Relaxed structures: Al3Sc(111) on Ta2C(01−11) (anti-CdI2 structure)

The metal film is strained to fit the substrate, and the learned potential PET-MAD placed it. DFT then relaxed the substrate's upper half and the film's two nearest planes, with the rest of the film rigid.

The substrate's slab alone (20 C and 40 Ta atoms), relaxed in r2SCAN+rVV10:
60
Lattice="1.5514 5.6171 0 -13.9627 5.6171 0 0 0 27.8235" pbc="T T F"
C -6.205 2.546 5.5
C -3.103 2.546 5.5
C 0 2.545 5.5
C -10.86 8.163 5.5
C -7.757 8.163 5.5
Ta -1.551 1.054 5.564
Ta -12.411 6.671 5.564
Ta -9.308 6.671 5.564
Ta -6.205 6.671 5.564
Ta -3.102 6.671 5.564
Ta -7.757 4.025 5.847
Ta -4.654 4.025 5.847
Ta -1.551 4.025 5.847
Ta -12.411 9.642 5.847
Ta -9.308 9.642 5.847
Ta -3.103 2.325 7.819
Ta 0 2.325 7.819
Ta -10.86 7.942 7.819
Ta -7.757 7.942 7.819
Ta -4.654 7.942 7.819
C -7.757 3.856 7.987
C -4.654 3.856 7.987
C -1.551 3.856 7.987
C -12.411 9.473 7.987
C -9.308 9.473 7.987
Ta -12.411 5.385 8.175
Ta -9.309 5.385 8.175
Ta -6.206 5.385 8.175
Ta -3.103 5.385 8.175
Ta 0 5.385 8.175
Ta -7.757 3.613 10.16
Ta -4.654 3.613 10.16
Ta -1.551 3.613 10.16
Ta -12.411 9.23 10.16
Ta -9.309 9.23 10.16
C -12.411 5.142 10.347
C -9.309 5.142 10.347
C -6.206 5.142 10.347
C -3.103 5.142 10.347
C 0 5.142 10.347
Ta 0 1.056 10.515
Ta -10.86 6.674 10.515
Ta -7.757 6.674 10.515
Ta -4.654 6.674 10.515
Ta -1.551 6.674 10.515
Ta -9.308 4.974 12.488
Ta -6.205 4.973 12.488
Ta -3.103 4.973 12.488
Ta 0 4.973 12.488
Ta -10.86 10.591 12.488
C 0 0.836 12.834
Ta -4.654 2.328 12.77
Ta -1.552 2.328 12.77
C -10.86 6.453 12.834
C -7.757 6.453 12.834
C -4.654 6.453 12.834
C -1.551 6.453 12.834
Ta -12.411 7.945 12.77
Ta -9.309 7.945 12.77
Ta -6.206 7.945 12.77

The strained film alone (36 Al and 12 Sc atoms), relaxed in r2SCAN+rVV10:
48
Lattice="1.5514 5.6171 0 -13.9627 5.6171 0 0 0 27.8235" pbc="T T F"
Al -1.499 1.952 15.007
Al -3.623 3.791 14.962
Al -8.619 4.691 15.04
Al -13.449 5.663 14.962
Al -5.636 5.697 15.007
Al -2.931 6.563 15.04
Al -7.761 7.536 14.962
Al -12.756 8.435 15.04
Al -9.773 9.441 15.007
Sc -6.475 2.887 15.144
Sc -0.787 4.76 15.144
Sc -10.612 6.632 15.144
Al -0.366 3.137 17.441
Al -5.233 4.121 17.432
Al -10.192 5.009 17.441
Al -2.476 5.014 17.432
Al 0.455 5.994 17.432
Al -12.302 6.886 17.432
Al -4.504 6.881 17.441
Al -9.37 7.866 17.432
Al -6.613 8.759 17.432
Sc -3.209 2.201 17.473
Sc -7.346 5.945 17.473
Sc -11.483 9.69 17.473
Sc 0.067 1.582 19.829
Al -4.846 2.518 19.829
Al -2.002 3.454 19.829
Al -6.915 4.39 19.829
Al 0.842 4.39 19.829
Al -11.828 5.326 19.829
Sc -4.071 5.326 19.829
Al -8.983 6.263 19.829
Al -1.226 6.263 19.829
Al -6.139 7.199 19.829
Al -11.052 8.135 19.829
Sc -8.208 9.071 19.829
Al -1.571 1.894 22.185
Sc -6.484 2.83 22.185
Al -3.64 3.766 22.185
Al -8.552 4.702 22.185
Sc -0.795 4.702 22.185
Al -13.465 5.638 22.185
Al -5.708 5.638 22.185
Sc -10.621 6.575 22.185
Al -2.864 6.575 22.185
Al -7.777 7.511 22.185
Al -12.69 8.447 22.185
Al -9.845 9.383 22.185
